Relaxed structures: P21 Te2O5(001) on P42/mnm SnO2(100)

3 cells of Te2O5(001) on 5 of SnO2(100), with [010] along [010]; the film is strained by +1.5% and −0.5% in the plane and −1.5% along its normal. The learned potential PET-MAD placed the film on the substrate, for up to three pairs of terminations. DFT then relaxed up to 6 Å on each side of the interface, with the rest of the substrate held and the rest of the film rigid, and the same atoms of each slab alone.

The interface (170 O, 40 Sn and 36 Te atoms), relaxed in r2SCAN+rVV10:
246
Lattice="0 4.7519 0 -16.0241 0 0 0 0 56" pbc="T T F"
O -12.82 1.725 6.837
O -9.615 1.725 6.837
O -6.41 1.725 6.837
O -3.206 1.725 6.837
O -0.001 1.725 6.837
Sn -14.423 2.321 7.871
Sn -11.218 2.321 7.871
Sn -8.013 2.321 7.871
Sn -4.808 2.321 7.871
Sn -1.603 2.321 7.871
O -12.819 3.425 8.73
O -9.614 3.425 8.73
O -6.41 3.425 8.73
O -3.205 3.425 8.73
O 0 3.425 8.73
O -14.423 0.973 9.388
O -11.218 0.973 9.388
O -8.013 0.973 9.388
O -4.809 0.973 9.388
O -1.604 0.973 9.388
Sn -12.821 0.005 10.273
Sn -9.616 0.005 10.273
Sn -6.411 0.005 10.273
Sn -3.206 0.005 10.273
Sn -0.001 0.005 10.273
O -14.423 3.822 11.181
O -11.218 3.822 11.181
O -8.013 3.822 11.181
O -4.809 3.822 11.181
O -1.604 3.822 11.181
O -12.819 1.451 11.732
O -9.614 1.451 11.732
O -6.41 1.451 11.732
O -3.205 1.451 11.732
O 0 1.451 11.732
Sn -14.422 2.376 12.645
Sn -11.217 2.376 12.645
Sn -8.012 2.376 12.645
Sn -4.807 2.376 12.645
Sn -1.602 2.376 12.645
O -12.819 3.3 13.569
O -9.614 3.3 13.569
O -6.41 3.3 13.569
O -3.205 3.3 13.569
O 0 3.3 13.569
O -14.422 0.923 14.097
O -11.217 0.923 14.097
O -8.012 0.923 14.097
O -4.807 0.923 14.097
O -1.602 0.923 14.097
Sn -12.819 0 15.021
Sn -9.614 0 15.021
Sn -6.41 0 15.021
Sn -3.205 0 15.021
Sn 0 0 15.021
O -14.422 3.828 15.944
O -11.217 3.828 15.944
O -8.012 3.828 15.944
O -4.807 3.828 15.944
O -1.602 3.828 15.944
O -12.819 1.452 16.473
O -9.614 1.452 16.473
O -6.41 1.452 16.473
O -3.205 1.452 16.473
O 0 1.452 16.473
Sn -14.422 2.376 17.397
Sn -11.217 2.376 17.397
Sn -8.012 2.376 17.397
Sn -4.807 2.376 17.397
Sn -1.602 2.376 17.397
O -12.819 3.3 18.32
O -9.614 3.3 18.32
O -6.41 3.3 18.32
O -3.205 3.3 18.32
O 0 3.3 18.32
O -14.422 0.923 18.849
O -11.217 0.923 18.849
O -8.012 0.923 18.849
O -4.807 0.923 18.849
O -1.602 0.923 18.849
Sn -12.819 0 19.773
Sn -9.614 0 19.773
Sn -6.41 0 19.773
Sn -3.205 0 19.773
Sn 0 0 19.773
O -14.424 3.82 20.684
O -11.214 3.82 20.68
O -8.021 3.814 20.667
O -4.802 3.815 20.68
O -1.599 3.827 20.687
O -12.82 1.438 21.228
O -9.62 1.421 21.247
O -6.406 1.429 21.229
O -3.186 1.441 21.261
O -0.015 1.443 21.261
Sn -14.437 2.366 22.14
Sn -11.212 2.375 22.129
Sn -8.023 2.372 22.115
Sn -4.789 2.364 22.144
Sn -1.598 2.438 22.19
O -6.423 3.322 22.946
O -12.82 3.302 22.993
O -9.618 3.342 23.036
O -15.992 3.36 23.087
O -3.221 3.377 23.054
O -14.358 0.935 23.641
O -7.982 0.991 23.63
O -11.249 1.016 23.67
O -4.862 1.003 23.697
O -1.609 1.063 23.693
Sn -6.452 4.615 24.447
Sn -9.612 0.055 24.528
Sn -12.799 4.62 24.477
Sn -3.204 0.036 24.587
Sn 0 0.091 24.586
O -4.88 3.774 25.356
O -14.366 3.8 25.481
O -11.219 3.906 25.469
O -8.033 3.859 25.457
O -1.581 3.966 25.505
O -9.422 1.337 26.13
O -15.439 1.371 26.128
O -3.496 1.277 26.251
Te -9.679 2.795 27.184
Te -15.382 2.87 27.186
Te -4.13 2.656 27.267
O -5.501 1.625 28.272
O -10.944 1.77 28.319
O -13.745 2.473 28.273
O -8.227 2.345 28.431
O -0.367 1.76 28.498
O -2.833 2.216 28.654
O -12.129 4.336 29.307
O -6.771 4.32 29.347
O -14.846 4.509 29.327
O -9.461 4.459 29.311
O -4.102 4.379 29.395
O -1.462 4.309 29.47
Te -5.499 0.828 30.012
Te -10.877 0.87 29.979
Te -0.216 0.87 30.092
Te -8.165 3.233 30.134
Te -13.558 3.258 30.064
Te -2.801 3.196 30.272
O -12.283 1.957 30.705
O -6.884 1.941 30.763
O -14.904 2.058 30.844
O -9.572 2.056 30.812
O -4.235 2.011 30.906
O -1.554 1.932 30.997
O -5.437 4.629 31.67
O -0.097 4.622 31.7
O -10.78 4.686 31.65
O -13.494 4.098 31.76
O -8.141 4.066 31.818
O -2.785 4.054 31.928
Te -14.845 0.261 33.056
Te -9.504 0.261 33.056
Te -4.163 0.261 33.056
O -15.209 3.333 33.847
O -9.867 3.333 33.847
O -4.526 3.333 33.847
O -11.29 0.922 33.948
O -5.948 0.922 33.948
O -0.607 0.922 33.948
Te -11.584 2.597 34.74
Te -6.243 2.597 34.74
Te -0.901 2.597 34.74
O -12.958 1.623 35.946
O -7.617 1.623 35.946
O -2.276 1.623 35.946
O -15.678 2.165 36.126
O -10.336 2.165 36.126
O -4.995 2.165 36.126
O -14.243 4.263 36.943
O -11.571 4.272 36.917
O -8.902 4.263 36.943
O -6.23 4.272 36.917
O -3.561 4.263 36.943
O -0.889 4.272 36.917
Te -12.937 0.758 37.584
Te -7.595 0.758 37.584
Te -2.254 0.758 37.584
Te -15.573 3.138 37.769
Te -10.232 3.138 37.769
Te -4.89 3.138 37.769
O -14.28 1.881 38.407
O -8.939 1.881 38.407
O -3.597 1.881 38.407
O -11.594 1.898 38.462
O -6.253 1.898 38.462
O -0.912 1.898 38.462
O -12.868 4.522 39.223
O -7.527 4.522 39.223
O -2.186 4.522 39.223
O -15.513 4.073 39.388
O -10.171 4.073 39.388
O -4.83 4.073 39.388
Te -11.561 0.261 40.57
Te -6.22 0.261 40.57
Te -0.879 0.261 40.57
O -11.925 3.333 41.361
O -6.583 3.333 41.361
O -1.242 3.333 41.361
O -13.347 0.922 41.462
O -8.005 0.922 41.462
O -2.664 0.922 41.462
Te -13.641 2.597 42.254
Te -8.3 2.597 42.254
Te -2.958 2.597 42.254
O -15.016 1.623 43.46
O -9.674 1.623 43.46
O -4.333 1.623 43.46
O -12.359 2.189 43.633
O -7.017 2.189 43.633
O -1.676 2.189 43.633
O -10.866 4.221 44.5
O -5.524 4.221 44.5
O -0.183 4.221 44.5
O -13.548 4.367 44.471
O -8.206 4.367 44.471
O -2.865 4.367 44.471
Te -14.955 0.799 45.152
Te -9.614 0.799 45.152
Te -4.272 0.799 45.152
Te -12.264 3.152 45.293
Te -6.923 3.152 45.293
Te -1.582 3.152 45.293
O -11.032 1.845 45.953
O -5.691 1.845 45.953
O -0.35 1.845 45.953
O -13.68 2.014 46.001
O -8.339 2.014 46.001
O -2.998 2.014 46.001
O -14.927 4.635 46.849
O -9.586 4.635 46.849
O -4.244 4.635 46.849
O -12.184 3.997 46.997
O -6.843 3.997 46.997
O -1.501 3.997 46.997
Te -13.536 0.004 48.207
Te -8.194 0.004 48.207
Te -2.853 0.004 48.207
O -14.078 3.316 49.123
O -8.737 3.316 49.123
O -3.395 3.316 49.123

The strained slab of P21 Te2O5(001) alone (90 O and 36 Te atoms), relaxed in r2SCAN+rVV10:
126
Lattice="0 4.7519 0 -16.0241 0 0 0 0 36" pbc="T T F"
O -14.337 0.846 6.648
O -8.993 0.845 6.65
O -3.653 0.845 6.646
Te -14.834 2.352 7.457
Te -9.491 2.351 7.459
Te -4.15 2.352 7.455
O -10.854 1.714 8.707
O -5.511 1.717 8.705
O -0.171 1.716 8.705
O -13.457 2.313 8.824
O -8.114 2.31 8.824
O -2.775 2.314 8.823
O -14.819 4.373 9.672
O -12.144 4.389 9.722
O -9.476 4.374 9.672
O -6.801 4.388 9.722
O -4.136 4.372 9.673
O -1.461 4.389 9.722
Te -10.819 0.834 10.378
Te -5.477 0.836 10.376
Te -0.137 0.836 10.376
Te -13.472 3.234 10.505
Te -8.129 3.233 10.505
Te -2.788 3.233 10.506
O -14.807 1.973 11.189
O -12.135 2.005 11.161
O -9.462 1.971 11.187
O -6.791 2.006 11.162
O -4.124 1.974 11.189
O -1.45 2.006 11.163
O -10.757 4.632 12.026
O -5.414 4.633 12.024
O -0.073 4.633 12.025
O -13.456 4.067 12.188
O -8.114 4.067 12.187
O -2.773 4.067 12.188
Te -14.82 0.246 13.407
Te -9.479 0.246 13.407
Te -4.137 0.246 13.407
O -15.184 3.318 14.199
O -9.842 3.318 14.199
O -4.501 3.318 14.199
O -11.264 0.907 14.3
O -5.923 0.907 14.3
O -0.582 0.907 14.3
Te -11.559 2.583 15.091
Te -6.217 2.583 15.091
Te -0.876 2.583 15.091
O -12.933 1.608 16.297
O -7.592 1.608 16.297
O -2.25 1.608 16.297
O -15.652 2.151 16.477
O -10.311 2.151 16.477
O -4.97 2.151 16.477
O -14.218 4.249 17.294
O -8.877 4.249 17.294
O -3.535 4.249 17.294
O -11.546 4.257 17.269
O -6.205 4.257 17.269
O -0.863 4.257 17.269
Te -12.911 0.743 17.936
Te -7.57 0.743 17.936
Te -2.229 0.743 17.936
Te -15.548 3.124 18.12
Te -10.206 3.124 18.12
Te -4.865 3.124 18.12
O -14.255 1.867 18.758
O -11.569 1.883 18.813
O -8.914 1.867 18.758
O -6.228 1.883 18.813
O -3.572 1.867 18.758
O -0.886 1.883 18.813
O -12.843 4.508 19.575
O -7.502 4.508 19.575
O -2.16 4.508 19.575
O -15.488 4.058 19.74
O -10.146 4.058 19.74
O -4.805 4.058 19.74
Te -11.536 0.246 20.922
Te -6.195 0.246 20.922
Te -0.853 0.246 20.922
O -11.899 3.318 21.713
O -6.558 3.318 21.713
O -1.217 3.318 21.713
O -13.322 0.907 21.814
O -7.98 0.907 21.814
O -2.639 0.907 21.814
Te -13.616 2.583 22.606
Te -8.275 2.583 22.606
Te -2.933 2.583 22.606
O -14.99 1.608 23.812
O -9.649 1.608 23.812
O -4.308 1.608 23.812
O -12.333 2.175 23.985
O -6.992 2.175 23.985
O -1.651 2.175 23.985
O -13.522 4.352 24.822
O -8.181 4.352 24.822
O -2.84 4.352 24.822
O -10.841 4.207 24.852
O -5.499 4.207 24.852
O -0.158 4.207 24.852
Te -14.93 0.785 25.503
Te -9.588 0.785 25.503
Te -4.247 0.785 25.503
Te -12.239 3.138 25.645
Te -6.898 3.138 25.645
Te -1.556 3.138 25.645
O -11.007 1.831 26.304
O -5.666 1.831 26.304
O -0.324 1.831 26.304
O -13.655 2 26.353
O -8.314 2 26.353
O -2.972 2 26.353
O -14.902 4.621 27.2
O -9.56 4.621 27.2
O -4.219 4.621 27.2
O -12.159 3.982 27.348
O -6.817 3.982 27.348
O -1.476 3.982 27.348
Te -13.511 4.741 28.558
Te -8.169 4.741 28.558
Te -2.828 4.741 28.558
O -14.053 3.301 29.474
O -8.711 3.301 29.474
O -3.37 3.301 29.474
